Relaxed structures from a DFT study of the C54 TiSi2(001) / 7.7 F atoms per nm² / bcc Mo(110) junction

They can include metastable forms and reference structures, such as a clean host or a free molecule. Learned potentials proposed many of the starting structures, and made any amorphous part.

The stack (F6Mo58Si42Ti21), relaxed in r2SCAN under constraints:
127
Lattice="8.2254 0 0 0.3277 9.4739 0 0 0 36" pbc="T T F"
Si 0.713 1.214 6.5
Si 3.481 1.155 6.5
Ti 6.21 1.184 6.507
Si 7.676 3.523 6.5
Ti 2.179 3.553 6.507
Si 4.908 3.582 6.5
Si 3.645 5.892 6.5
Ti 6.374 5.921 6.507
Si 0.877 5.951 6.5
Ti 2.343 8.29 6.507
Si 5.072 8.319 6.5
Si 7.84 8.26 6.5
Ti 0 0 8.623
Si 2.729 0.03 8.63
Si 1.466 2.339 8.63
Ti 4.195 2.368 8.623
Si 6.923 2.398 8.63
Ti 0.164 4.737 8.623
Si 5.661 4.707 8.63
Si 2.893 4.767 8.63
Si 1.63 7.076 8.63
Ti 4.359 7.105 8.623
Si 7.087 7.135 8.63
Si 5.824 9.444 8.63
Ti 4.271 4.745 10.75
Si 5.753 7.086 10.737
Si 6.847 0.054 10.778
Si 5.574 2.346 10.805
Si 2.792 2.383 10.776
Ti 8.297 2.379 10.813
Si 1.531 4.711 10.789
Si 6.995 4.73 10.752
Ti 0.256 7.095 10.782
Si 2.987 7.145 10.779
Si 1.723 9.431 10.797
Ti 4.449 9.47 10.837
Si 3.505 3.468 12.82
Si 7.588 5.834 12.807
Si 5.073 6.044 12.774
Si 0.797 3.669 12.898
Ti 2.322 5.919 12.941
Si 0.941 8.285 12.924
Ti 6.447 8.357 12.869
Si 7.612 1.131 12.959
Ti 2.09 1.196 12.961
Si 4.787 1.255 12.996
Ti 6.256 3.529 13.006
Si 3.794 8.2 12.993
F 2.265 6.017 14.909
F 6.508 3.245 14.983
Si 7.871 8.235 15
Ti 6.208 1.139 15.133
Si 3.484 1.226 15.113
Si 0.687 1.323 15.114
Si 5.012 8.16 15.141
Ti 2.353 8.331 15.077
Ti 2.173 3.715 15.169
F 4.095 4.097 15.398
F 5.094 6.532 15.462
F 7.639 6.589 15.524
F 0.317 4.495 15.803
Ti 7.655 3.095 16.941
Mo 4.247 2.75 17.085
Mo 0.596 9.254 17.056
Mo 4.145 9.355 17.215
Ti 0.365 6.012 17.268
Si 1.754 1.837 17.494
Si 2.525 7.49 17.561
Si 6.274 1.149 17.67
Si 5.671 4.751 17.716
Si 6.367 8.204 17.668
Si 2.415 4.463 17.758
Mo 4.744 7.216 19.503
Mo 8.266 1.222 19.551
Mo 3.104 2.082 19.597
Mo 6.12 2.912 19.582
Mo 0.89 3.75 19.58
Mo 4.003 4.642 19.634
Mo 7.035 5.52 19.554
Mo 1.776 6.353 19.635
Mo 7.826 8.097 19.649
Mo 2.532 9.022 19.568
Mo 5.189 0.332 19.697
Mo 6.795 0.778 21.81
Mo 1.567 1.632 21.799
Mo 4.592 2.49 21.819
Mo 7.619 3.368 21.802
Mo 2.429 4.211 21.813
Mo 5.473 5.072 21.803
Mo 0.251 5.931 21.804
Mo 3.278 6.806 21.771
Mo 6.268 7.648 21.773
Mo 1.069 8.518 21.804
Mo 4.081 9.378 21.819
Mo 5.276 0.334 24.016
Mo 0.072 1.205 24.006
Mo 3.093 2.059 24.016
Mo 6.119 2.922 24.013
Mo 0.912 3.786 24.015
Mo 3.932 4.651 24.007
Mo 6.952 5.512 24.015
Mo 1.748 6.368 24.016
Mo 4.77 7.228 24.003
Mo 7.793 8.09 24.01
Mo 2.583 8.952 24.01
Mo 6.789 0.771 26.234
Mo 1.585 1.633 26.234
Mo 4.606 2.494 26.234
Mo 7.627 3.355 26.234
Mo 2.422 4.216 26.234
Mo 5.443 5.078 26.234
Mo 0.238 5.939 26.234
Mo 3.259 6.8 26.234
Mo 6.28 7.662 26.234
Mo 1.075 8.523 26.234
Mo 4.096 9.384 26.234
Mo 5.279 0.341 28.451
Mo 0.074 1.202 28.451
Mo 3.095 2.063 28.451
Mo 6.116 2.925 28.451
Mo 0.912 3.786 28.451
Mo 3.932 4.647 28.451
Mo 6.953 5.508 28.451
Mo 1.749 6.37 28.451
Mo 4.77 7.231 28.451
Mo 7.79 8.092 28.451
Mo 2.586 8.953 28.451

The stack (F6Mo58Si42Ti21), relaxed in r2SCAN under constraints:
127
Lattice="8.2254 0 0 0.3277 9.4739 0 0 0 36" pbc="T T F"
Si 0.713 1.214 6.5
Si 3.481 1.155 6.5
Ti 6.21 1.184 6.507
Si 7.676 3.523 6.5
Ti 2.179 3.553 6.507
Si 4.908 3.582 6.5
Si 3.645 5.892 6.5
Ti 6.374 5.921 6.507
Si 0.877 5.951 6.5
Ti 2.343 8.29 6.507
Si 5.072 8.319 6.5
Si 7.84 8.26 6.5
Ti 0 0 8.623
Si 2.729 0.03 8.63
Si 1.466 2.339 8.63
Ti 4.195 2.368 8.623
Si 6.923 2.398 8.63
Ti 0.164 4.737 8.623
Si 5.661 4.707 8.63
Si 2.893 4.767 8.63
Si 1.63 7.076 8.63
Ti 4.359 7.105 8.623
Si 7.087 7.135 8.63
Si 5.824 9.444 8.63
Si 6.989 4.724 10.742
Ti 4.271 4.755 10.749
Ti 4.122 0.01 10.828
Si 6.841 0.061 10.78
Si 2.792 2.391 10.766
Si 5.575 2.354 10.803
Ti 8.297 2.384 10.808
Si 1.527 4.718 10.792
Ti 0.252 7.1 10.786
Si 2.984 7.144 10.772
Si 5.744 7.071 10.759
Si 1.722 9.442 10.799
Si 3.483 3.492 12.805
Si 7.581 5.817 12.789
Si 5.055 6.045 12.829
Si 0.787 3.669 12.901
Ti 2.329 5.93 12.943
Si 0.942 8.301 12.935
Ti 6.454 8.348 12.88
Si 7.612 1.143 12.954
Ti 2.089 1.215 12.957
Si 4.781 1.271 12.987
Ti 6.249 3.537 13.008
Si 3.777 8.223 12.952
F 2.27 6.033 14.921
F 6.482 3.299 15.009
Si 7.858 8.25 15.008
Si 5.092 8.458 15.003
Si 3.481 1.21 15.115
Ti 6.21 1.228 15.12
Si 0.687 1.326 15.115
Ti 2.391 8.297 15.066
Ti 2.129 3.692 15.169
F 4.054 3.972 15.373
F 7.673 6.586 15.458
F 0.295 4.506 15.829
F 5.372 5.749 16.224
Ti 7.681 3.061 16.94
Mo 0.608 9.236 17.045
Mo 4.24 2.688 17.114
Ti 0.39 6.056 17.237
Mo 4.233 9.279 17.161
Si 1.744 1.848 17.48
Si 6.299 1.088 17.643
Si 5.522 4.921 17.616
Si 2.561 7.498 17.568
Si 2.419 4.474 17.742
Si 6.385 8.097 17.672
Mo 8.242 1.273 19.531
Mo 6.101 2.955 19.505
Mo 6.985 5.567 19.46
Mo 4.697 7.258 19.501
Mo 3.077 2.112 19.582
Mo 0.864 3.803 19.554
Mo 3.979 4.679 19.619
Mo 1.735 6.396 19.627
Mo 2.5 9.073 19.554
Mo 5.17 0.37 19.668
Mo 7.808 8.155 19.651
Mo 6.767 0.834 21.784
Mo 1.546 1.682 21.783
Mo 4.575 2.538 21.782
Mo 7.583 3.42 21.759
Mo 2.399 4.251 21.794
Mo 5.448 5.116 21.771
Mo 0.224 5.975 21.783
Mo 3.251 6.848 21.756
Mo 6.249 7.69 21.756
Mo 1.047 8.565 21.786
Mo 4.059 9.425 21.798
Mo 5.251 0.381 23.99
Mo 0.046 1.253 23.98
Mo 3.07 2.105 23.993
Mo 6.093 2.97 23.987
Mo 0.884 3.832 23.991
Mo 3.909 4.693 23.981
Mo 6.926 5.555 23.989
Mo 1.72 6.413 23.992
Mo 4.745 7.272 23.98
Mo 7.765 8.138 23.988
Mo 2.557 8.998 23.988
Mo 6.764 0.816 26.21
Mo 1.56 1.678 26.21
Mo 4.581 2.539 26.21
Mo 7.601 3.4 26.21
Mo 2.397 4.262 26.21
Mo 5.418 5.123 26.21
Mo 0.213 5.984 26.21
Mo 3.234 6.845 26.21
Mo 6.255 7.707 26.21
Mo 1.05 8.568 26.21
Mo 4.071 9.429 26.21
Mo 5.254 0.386 28.426
Mo 0.049 1.247 28.426
Mo 3.07 2.108 28.426
Mo 6.091 2.97 28.426
Mo 0.886 3.831 28.426
Mo 3.907 4.692 28.426
Mo 6.928 5.553 28.426
Mo 1.724 6.415 28.426
Mo 4.744 7.276 28.426
Mo 7.765 8.137 28.426
Mo 2.561 8.998 28.426

The stack (F6Mo59Si42Ti21), relaxed in r2SCAN under constraints:
128
Lattice="8.2254 0 0 0.3277 9.4739 0 0 0 36" pbc="T T F"
Si 0.713 1.214 6.5
Si 3.481 1.155 6.5
Ti 6.21 1.184 6.507
Si 7.676 3.523 6.5
Ti 2.179 3.553 6.507
Si 4.908 3.582 6.5
Si 3.645 5.892 6.5
Ti 6.374 5.921 6.507
Si 0.877 5.951 6.5
Ti 2.343 8.29 6.507
Si 5.072 8.319 6.5
Si 7.84 8.26 6.5
Ti 0 0 8.623
Si 2.729 0.03 8.63
Si 1.466 2.339 8.63
Ti 4.195 2.368 8.623
Si 6.923 2.398 8.63
Ti 0.164 4.737 8.623
Si 5.661 4.707 8.63
Si 2.893 4.767 8.63
Si 1.63 7.076 8.63
Ti 4.359 7.105 8.623
Si 7.087 7.135 8.63
Si 5.824 9.444 8.63
Ti 4.272 4.744 10.742
Si 5.754 7.09 10.733
Ti 4.118 -0.001 10.835
Si 6.844 0.051 10.775
Si 5.576 2.35 10.808
Si 2.797 2.396 10.786
Ti 8.299 2.379 10.805
Si 1.539 4.725 10.787
Si 6.999 4.739 10.762
Ti 0.253 7.094 10.78
Si 2.982 7.138 10.783
Si 1.718 9.426 10.8
Si 3.535 3.473 12.845
Si 7.607 5.838 12.83
Si 5.077 6.032 12.756
Si 7.602 1.133 12.947
Si 0.82 3.669 12.875
Si 0.927 8.262 12.937
Ti 6.443 8.354 12.871
Ti 2.102 1.188 12.95
Si 4.797 1.249 12.997
Ti 6.265 3.528 13.015
Ti 2.349 5.918 12.958
Si 3.782 8.197 12.976
F 6.481 3.239 15.022
F 2.459 6.085 15.008
Si 7.841 8.193 15.01
Ti 6.203 1.138 15.137
Si 0.681 1.346 15.057
Si 3.5 1.253 15.147
Ti 2.168 3.649 15.113
Si 4.995 8.272 15.103
Ti 2.341 8.397 15.071
F 5.063 6.54 15.449
F 4.074 4.233 15.573
F 0.389 4.477 15.647
F 7.622 6.608 15.612
Ti 7.81 3.105 16.882
Ti 3.693 5.867 16.858
Mo 0.438 9.391 17.008
Mo 4.274 2.639 17.201
Mo 4.012 9.259 17.254
Si 1.773 1.702 17.563
Mo 0.22 5.754 17.599
Si 2.013 7.633 17.59
Si 6.264 1.193 17.724
Si 6.294 8.234 17.701
Si 5.823 4.731 17.78
Si 2.186 4.118 17.86
Mo 8.205 1.167 19.621
Mo 3.96 4.611 19.643
Mo 1.779 6.227 19.645
Mo 4.761 7.154 19.564
Mo 2.502 8.943 19.641
Mo 5.143 0.298 19.727
Mo 3.072 2.04 19.686
Mo 6.075 2.886 19.663
Mo 7.817 8.022 19.661
Mo 0.821 3.636 19.786
Mo 7.029 5.479 19.75
Mo 3.261 6.757 21.847
Mo 6.251 7.61 21.846
Mo 6.76 0.709 21.871
Mo 1.543 1.552 21.898
Mo 4.561 2.435 21.892
Mo 7.577 3.301 21.915
Mo 2.403 4.153 21.901
Mo 5.418 5.023 21.903
Mo 0.237 5.882 21.92
Mo 1.047 8.448 21.859
Mo 4.059 9.323 21.88
Mo 5.247 0.275 24.096
Mo 0.044 1.137 24.087
Mo 3.063 1.996 24.098
Mo 6.085 2.856 24.103
Mo 0.883 3.721 24.106
Mo 3.909 4.591 24.089
Mo 6.923 5.457 24.105
Mo 1.725 6.311 24.094
Mo 4.737 7.175 24.083
Mo 7.762 8.034 24.085
Mo 2.557 8.89 24.094
Mo 6.759 0.71 26.315
Mo 1.554 1.571 26.315
Mo 4.575 2.433 26.315
Mo 7.596 3.294 26.315
Mo 2.392 4.155 26.315
Mo 5.413 5.016 26.315
Mo 0.208 5.878 26.315
Mo 3.229 6.739 26.315
Mo 6.25 7.6 26.315
Mo 1.045 8.461 26.315
Mo 4.066 9.323 26.315
Mo 5.249 0.279 28.532
Mo 0.044 1.141 28.532
Mo 3.065 2.002 28.532
Mo 6.086 2.863 28.532
Mo 0.881 3.724 28.532
Mo 3.902 4.586 28.532
Mo 6.923 5.447 28.532
Mo 1.718 6.308 28.532
Mo 4.739 7.17 28.532
Mo 7.76 8.031 28.532
Mo 2.556 8.892 28.532

The stack (F6Mo58Si42Ti21), relaxed in r2SCAN under constraints:
127
Lattice="8.2254 0 0 0.3277 9.4739 0 0 0 36" pbc="T T F"
Si 0.713 1.214 6.5
Si 3.481 1.155 6.5
Ti 6.21 1.184 6.507
Si 7.676 3.523 6.5
Ti 2.179 3.553 6.507
Si 4.908 3.582 6.5
Si 3.645 5.892 6.5
Ti 6.374 5.921 6.507
Si 0.877 5.951 6.5
Ti 2.343 8.29 6.507
Si 5.072 8.319 6.5
Si 7.84 8.26 6.5
Ti 0 0 8.623
Si 2.729 0.03 8.63
Si 1.466 2.339 8.63
Ti 4.195 2.368 8.623
Si 6.923 2.398 8.63
Ti 0.164 4.737 8.623
Si 5.661 4.707 8.63
Si 2.893 4.767 8.63
Si 1.63 7.076 8.63
Ti 4.359 7.105 8.623
Si 7.087 7.135 8.63
Si 5.824 9.444 8.63
Si 2.775 2.379 10.748
Si 6.995 4.728 10.746
Si 5.748 7.086 10.738
Ti 4.118 0.017 10.828
Si 6.843 0.056 10.779
Si 5.576 2.342 10.806
Ti 8.302 2.386 10.826
Si 1.534 4.719 10.774
Ti 4.265 4.739 10.804
Ti 0.255 7.103 10.782
Si 2.984 7.149 10.765
Si 1.724 9.452 10.808
Si 3.496 3.456 12.847
Si 7.604 5.818 12.79
Si 5.08 6.088 12.792
Si 0.844 3.693 12.891
Ti 2.29 5.97 12.928
Si 0.921 8.309 12.935
Ti 6.445 8.344 12.88
Si 7.599 1.124 12.965
Ti 2.088 1.23 12.985
Si 4.768 1.262 12.991
Ti 6.29 3.525 12.995
Si 3.756 8.243 12.951
F 3.82 4.142 14.507
F 2.183 6.139 14.901
F 6.415 3.272 15.004
Si 7.807 8.159 15.014
Si 5.069 8.435 14.989
Ti 6.183 1.212 15.143
Si 0.644 1.253 15.146
Ti 2.373 8.268 15.071
Si 3.475 1.267 15.209
Ti 2.022 3.562 15.265
F 7.605 6.488 15.468
F 0.237 4.398 15.858
F 5.176 5.551 16.187
Ti 7.6 2.975 17.001
Mo 0.572 9.12 17.045
Ti 0.356 5.941 17.244
Mo 4.202 9.137 17.166
Mo 4.262 2.429 17.405
Si 1.685 1.727 17.509
Si 5.415 4.715 17.569
Si 2.505 7.381 17.569
Si 6.323 0.9 17.677
Si 2.483 4.361 17.708
Si 6.337 7.909 17.691
Mo 6.926 5.425 19.431
Mo 6.064 2.813 19.548
Mo 0.837 3.675 19.543
Mo 4.662 7.117 19.528
Mo 8.217 1.135 19.553
Mo 3.018 1.962 19.633
Mo 1.702 6.242 19.629
Mo 2.466 8.911 19.578
Mo 5.135 0.219 19.689
Mo 3.936 4.537 19.671
Mo 7.775 8.015 19.665
Mo 6.732 0.691 21.806
Mo 1.512 1.54 21.812
Mo 4.55 2.392 21.817
Mo 7.557 3.282 21.771
Mo 2.36 4.109 21.818
Mo 5.419 4.972 21.791
Mo 8.413 5.833 21.79
Mo 3.211 6.704 21.782
Mo 6.214 7.543 21.771
Mo 1.01 8.417 21.804
Mo 4.023 9.281 21.822
Mo 5.219 0.234 24.012
Mo 8.237 1.109 24.002
Mo 3.036 1.96 24.02
Mo 6.06 2.828 24.013
Mo 0.846 3.691 24.009
Mo 3.873 4.55 24.004
Mo 6.893 5.414 24.009
Mo 1.685 6.27 24.011
Mo 4.711 7.127 24.002
Mo 7.731 7.993 24.008
Mo 2.521 8.851 24.013
Mo 6.73 0.672 26.232
Mo 1.526 1.533 26.232
Mo 4.547 2.394 26.232
Mo 7.568 3.255 26.232
Mo 2.363 4.117 26.232
Mo 5.384 4.978 26.232
Mo 8.405 5.839 26.232
Mo 3.2 6.7 26.232
Mo 6.221 7.562 26.232
Mo 1.016 8.423 26.232
Mo 4.037 9.284 26.232
Mo 5.22 0.241 28.448
Mo 8.241 1.102 28.448
Mo 3.036 1.964 28.448
Mo 6.057 2.825 28.448
Mo 0.853 3.686 28.448
Mo 3.873 4.547 28.448
Mo 6.894 5.409 28.448
Mo 1.69 6.27 28.448
Mo 4.711 7.131 28.448
Mo 7.731 7.992 28.448
Mo 2.527 8.854 28.448

The stack (F6Mo58Si42Ti21), relaxed in r2SCAN under constraints:
127
Lattice="8.2254 0 0 0.3277 9.4739 0 0 0 36" pbc="T T F"
Si 0.713 1.214 6.5
Si 3.481 1.155 6.5
Ti 6.21 1.184 6.507
Si 7.676 3.523 6.5
Ti 2.179 3.553 6.507
Si 4.908 3.582 6.5
Si 3.645 5.892 6.5
Ti 6.374 5.921 6.507
Si 0.877 5.951 6.5
Ti 2.343 8.29 6.507
Si 5.072 8.319 6.5
Si 7.84 8.26 6.5
Ti 0 0 8.623
Si 2.729 0.03 8.63
Si 1.466 2.339 8.63
Ti 4.195 2.368 8.623
Si 6.923 2.398 8.63
Ti 0.164 4.737 8.623
Si 5.661 4.707 8.63
Si 2.893 4.767 8.63
Si 1.63 7.076 8.63
Ti 4.359 7.105 8.623
Si 7.087 7.135 8.63
Si 5.824 9.444 8.63
Ti 4.281 4.74 10.723
Si 5.75 7.073 10.746
Si 6.835 0.035 10.783
Si 5.574 2.328 10.795
Si 2.803 2.425 10.819
Ti 8.299 2.383 10.8
Si 1.555 4.748 10.752
Si 7.02 4.762 10.769
Ti 0.252 7.098 10.789
Si 2.987 7.142 10.776
Si 1.734 9.445 10.794
Ti 4.439 9.466 10.825
Si 0.871 3.706 12.813
Si 5.065 5.975 12.766
Si 7.591 1.092 12.939
Si 3.598 3.548 12.898
Si 7.62 5.85 12.893
Ti 2.324 5.931 12.945
Si 1.001 8.309 12.896
Ti 6.466 8.311 12.897
Ti 2.042 1.232 12.986
Si 4.751 1.228 12.983
Ti 6.274 3.52 12.961
Si 3.787 8.194 12.977
F 6.38 3.144 14.922
Si 7.911 8.231 14.949
F 2.318 6.038 14.951
Ti 6.18 1.083 15.149
Si 3.463 1.377 15.098
Ti 2.252 3.781 15.118
Ti 2.352 8.247 15.082
Si 4.974 8.353 15.098
Si 0.61 1.182 15.156
F 0.353 4.29 15.302
F 5.173 6.667 15.459
F 4.187 4.421 15.865
F 6.639 4.917 16.464
Ti 7.648 3.178 16.68
Mo 4.049 9.438 17.15
Mo 0.553 8.928 17.179
Mo 4.006 2.825 17.271
Ti 5.045 5.673 17.313
Si 1.633 1.715 17.462
Si 6.162 1.333 17.684
Si 1.935 4.258 17.685
Si 2.69 7.396 17.729
Si 7.969 6.648 17.808
Si 6.09 8.232 17.774
Mo 1.847 0.054 19.549
Mo 7.912 1.856 19.469
Mo 5.667 3.503 19.478
Mo 3.45 5.254 19.465
Mo 2.67 2.621 19.637
Mo 0.383 4.453 19.559
Mo 6.428 6.115 19.638
Mo 4.814 0.911 19.678
Mo 1.265 7.02 19.729
Mo 4.316 7.817 19.678
Mo 7.408 8.751 19.73
Mo 3.318 0.53 21.841
Mo 6.355 1.397 21.813
Mo 1.122 2.248 21.794
Mo 4.156 3.111 21.772
Mo 7.16 3.96 21.775
Mo 1.961 4.809 21.778
Mo 4.966 5.659 21.808
Mo 2.808 7.401 21.825
Mo 7.983 6.554 21.861
Mo 5.828 8.277 21.863
Mo 0.64 9.158 21.859
Mo 1.807 0.09 24.031
Mo 4.825 0.964 24.03
Mo 7.85 1.824 24.02
Mo 2.641 2.679 24.025
Mo 5.666 3.534 24.019
Mo 0.455 4.392 24.011
Mo 3.473 5.252 24.017
Mo 6.492 6.108 24.032
Mo 1.288 6.974 24.037
Mo 4.317 7.84 24.036
Mo 7.335 8.714 24.044
Mo 3.312 0.523 26.248
Mo 6.333 1.384 26.248
Mo 1.128 2.245 26.248
Mo 4.149 3.107 26.248
Mo 7.17 3.968 26.248
Mo 1.966 4.829 26.248
Mo 4.986 5.69 26.248
Mo 8.007 6.552 26.248
Mo 2.803 7.413 26.248
Mo 5.824 8.274 26.248
Mo 0.619 9.135 26.248
Mo 1.802 0.092 28.465
Mo 4.823 0.953 28.465
Mo 7.843 1.815 28.465
Mo 2.639 2.676 28.465
Mo 5.66 3.537 28.465
Mo 0.455 4.398 28.465
Mo 3.476 5.26 28.465
Mo 6.497 6.121 28.465
Mo 1.292 6.982 28.465
Mo 4.313 7.843 28.465
Mo 7.334 8.705 28.465

The stack (F6Mo60Si42Ti21), relaxed in r2SCAN under constraints:
129
Lattice="8.2254 0 0 0.3277 9.4739 0 0 0 36" pbc="T T F"
Si 0.713 1.214 6.5
Si 3.481 1.155 6.5
Ti 6.21 1.184 6.507
Si 7.676 3.523 6.5
Ti 2.179 3.553 6.507
Si 4.908 3.582 6.5
Si 3.645 5.892 6.5
Ti 6.374 5.921 6.507
Si 0.877 5.951 6.5
Ti 2.343 8.29 6.507
Si 5.072 8.319 6.5
Si 7.84 8.26 6.5
Ti 0 0 8.623
Si 2.729 0.03 8.63
Si 1.466 2.339 8.63
Ti 4.195 2.368 8.623
Si 6.923 2.398 8.63
Ti 0.164 4.737 8.623
Si 5.661 4.707 8.63
Si 2.893 4.767 8.63
Si 1.63 7.076 8.63
Ti 4.359 7.105 8.623
Si 7.087 7.135 8.63
Si 5.824 9.444 8.63
Si 1.55 4.731 10.734
Ti 4.277 4.736 10.721
Si 6.994 4.726 10.74
Si 6.829 0.041 10.813
Si 5.565 2.305 10.789
Si 2.789 2.374 10.785
Ti 8.288 2.36 10.783
Ti 0.265 7.121 10.783
Si 5.751 7.088 10.774
Si 2.982 7.165 10.766
Si 1.722 9.437 10.835
Ti 4.111 0.005 10.855
Si 3.531 3.491 12.802
Si 0.892 3.618 12.776
Si 7.724 5.824 12.761
Si 5.053 5.973 12.811
Ti 6.255 3.553 12.917
Ti 2.336 5.918 12.88
Ti 2.071 1.18 13.014
Si 7.567 1.162 12.971
Si 3.778 8.183 12.991
Si 0.956 8.317 13.02
Ti 6.494 8.262 12.953
Si 4.74 1.253 13.06
F 6.401 3.523 14.933
F 2.509 5.971 14.866
Ti 2.141 3.914 14.981
Ti 6.603 5.617 15.008
Si 5.11 8.505 15.013
Si 0.521 0.909 15.097
Si 7.848 8.079 15.148
Ti 6.116 1.347 15.187
Ti 2.36 8.166 15.214
Si 3.372 1.151 15.298
F 0.325 5.079 15.313
F 4.033 3.923 15.444
F 0.512 2.809 15.593
F 4.85 6.1 15.674
Mo 0.368 6.49 16.938
Mo 3.633 2.834 17.199
Mo 7.892 0.075 17.318
Mo 4.718 9.184 17.281
Ti 0.374 2.775 17.608
Si 6.603 7.579 17.747
Si 2.232 0.954 17.804
Si 5.878 1.769 17.81
Si 2.063 4.75 17.807
Mo 4.254 6.28 17.771
Si 6.494 4.997 17.885
Si 2.182 7.962 17.86
Mo 4.121 1.487 19.791
Mo 2.001 3.129 19.786
Mo 4.978 4.032 19.79
Mo 8.094 4.93 19.782
Mo 0.476 7.534 19.761
Mo 6.561 9.247 19.769
Mo 1.012 0.579 19.899
Mo 7.171 2.346 19.852
Mo 2.78 5.84 19.912
Mo 5.734 6.623 19.908
Mo 3.568 8.431 19.885
Mo 5.624 1.898 22.021
Mo 3.444 3.632 22.01
Mo 6.458 4.484 22.017
Mo 1.246 5.343 22.037
Mo 7.289 7.08 22.041
Mo 7.787 0.187 22.062
Mo 2.603 1.055 22.056
Mo 0.424 2.769 22.054
Mo 4.265 6.217 22.065
Mo 2.059 7.938 22.059
Mo 5.101 8.797 22.051
Mo 4.105 1.48 24.248
Mo 4.944 4.057 24.241
Mo 7.965 4.92 24.245
Mo 0.569 7.506 24.25
Mo 1.083 0.614 24.262
Mo 7.127 2.343 24.255
Mo 1.924 3.196 24.252
Mo 2.754 5.78 24.259
Mo 5.78 6.637 24.264
Mo 3.597 8.366 24.258
Mo 6.614 9.232 24.256
Mo 7.798 0.182 26.475
Mo 2.593 1.043 26.475
Mo 5.614 1.905 26.475
Mo 0.409 2.766 26.475
Mo 3.43 3.627 26.475
Mo 6.451 4.489 26.475
Mo 1.247 5.35 26.475
Mo 4.267 6.211 26.475
Mo 7.288 7.072 26.475
Mo 2.084 7.934 26.475
Mo 5.105 8.795 26.475
Mo 1.083 0.613 28.692
Mo 4.104 1.474 28.692
Mo 7.124 2.335 28.692
Mo 1.92 3.197 28.692
Mo 4.941 4.058 28.692
Mo 7.962 4.919 28.692
Mo 2.757 5.78 28.692
Mo 5.778 6.642 28.692
Mo 0.573 7.503 28.692
Mo 3.594 8.364 28.692
Mo 6.615 9.225 28.692

The stack (F6Mo58Si42Ti21), relaxed in r2SCAN under constraints:
127
Lattice="8.2254 0 0 0.3277 9.4739 0 0 0 36" pbc="T T F"
Si 0.713 1.214 6.5
Si 3.481 1.155 6.5
Ti 6.21 1.184 6.507
Si 7.676 3.523 6.5
Ti 2.179 3.553 6.507
Si 4.908 3.582 6.5
Si 3.645 5.892 6.5
Ti 6.374 5.921 6.507
Si 0.877 5.951 6.5
Ti 2.343 8.29 6.507
Si 5.072 8.319 6.5
Si 7.84 8.26 6.5
Ti 0 0 8.623
Si 2.729 0.03 8.63
Si 1.466 2.339 8.63
Ti 4.195 2.368 8.623
Si 6.923 2.398 8.63
Ti 0.164 4.737 8.623
Si 5.661 4.707 8.63
Si 2.893 4.767 8.63
Si 1.63 7.076 8.63
Ti 4.359 7.105 8.623
Si 7.087 7.135 8.63
Si 5.824 9.444 8.63
Ti 4.28 4.751 10.736
Ti 4.115 0.005 10.827
Si 6.83 0.036 10.789
Si 5.573 2.337 10.788
Si 2.792 2.395 10.769
Ti 8.293 2.382 10.798
Si 1.542 4.733 10.773
Si 7.013 4.759 10.763
Ti 0.253 7.096 10.794
Si 2.987 7.143 10.774
Si 5.75 7.077 10.762
Si 1.718 9.426 10.808
Si 3.51 3.504 12.8
Si 0.818 3.686 12.849
Si 5.063 6.015 12.808
Si 7.616 1.104 12.924
Si 7.622 5.839 12.868
Ti 2.336 5.938 12.943
Ti 6.466 8.306 12.941
Ti 2.082 1.221 12.957
Si 4.78 1.257 12.985
Ti 6.261 3.533 12.953
Si 3.784 8.222 12.958
Si 0.93 8.309 12.954
F 6.558 3.223 14.924
F 2.395 6.11 14.921
Si 5.076 8.501 15.047
Ti 6.22 1.185 15.118
Si 0.683 1.287 15.1
Si 3.453 1.26 15.097
Ti 2.194 3.719 15.097
Si 7.764 8.131 15.131
Ti 2.375 8.281 15.065
F 4.137 3.989 15.378
F 0.43 4.676 15.539
F 4.599 6.064 16.349
F 6.658 5.043 16.437
Ti 7.748 3.179 16.687
Ti 8.324 6.305 17.132
Mo 0.625 9.224 17.145
Mo 4.256 9.442 17.139
Mo 4.132 2.846 17.173
Si 1.723 1.862 17.434
Si 6.32 8.041 17.519
Si 5.332 5.289 17.573
Si 2.641 7.618 17.634
Si 6.275 1.228 17.654
Si 2.116 4.421 17.694
Mo 5.829 3.438 19.396
Mo 1.928 0.049 19.501
Mo 8.013 1.798 19.476
Mo 3.615 5.195 19.548
Mo 6.619 6.099 19.507
Mo 4.423 7.759 19.524
Mo 4.911 0.878 19.646
Mo 2.807 2.601 19.594
Mo 0.522 4.356 19.557
Mo 1.356 6.926 19.566
Mo 7.493 8.689 19.604
Mo 6.475 1.355 21.748
Mo 4.286 3.052 21.748
Mo 7.281 3.929 21.73
Mo 2.094 4.773 21.746
Mo 5.12 5.622 21.728
Mo 2.93 7.363 21.733
Mo 3.433 0.465 21.777
Mo 1.255 2.192 21.756
Mo 8.131 6.506 21.766
Mo 5.95 8.219 21.764
Mo 0.75 9.09 21.755
Mo 1.93 0.036 23.961
Mo 4.949 0.903 23.967
Mo 7.974 1.768 23.952
Mo 2.769 2.629 23.965
Mo 5.793 3.486 23.956
Mo 0.58 4.345 23.956
Mo 3.604 5.207 23.952
Mo 6.623 6.068 23.962
Mo 1.417 6.927 23.962
Mo 4.443 7.784 23.954
Mo 7.459 8.66 23.965
Mo 3.441 0.47 26.181
Mo 6.462 1.332 26.181
Mo 1.257 2.193 26.181
Mo 4.278 3.054 26.181
Mo 7.299 3.915 26.181
Mo 2.094 4.777 26.181
Mo 5.115 5.638 26.181
Mo 8.136 6.499 26.181
Mo 2.931 7.36 26.181
Mo 5.952 8.222 26.181
Mo 0.748 9.083 26.181
Mo 1.93 0.04 28.398
Mo 4.951 0.901 28.398
Mo 7.972 1.762 28.398
Mo 2.767 2.624 28.398
Mo 5.788 3.485 28.398
Mo 0.584 4.346 28.398
Mo 3.605 5.207 28.398
Mo 6.625 6.069 28.398
Mo 1.421 6.93 28.398
Mo 4.442 7.791 28.398
Mo 7.463 8.652 28.398
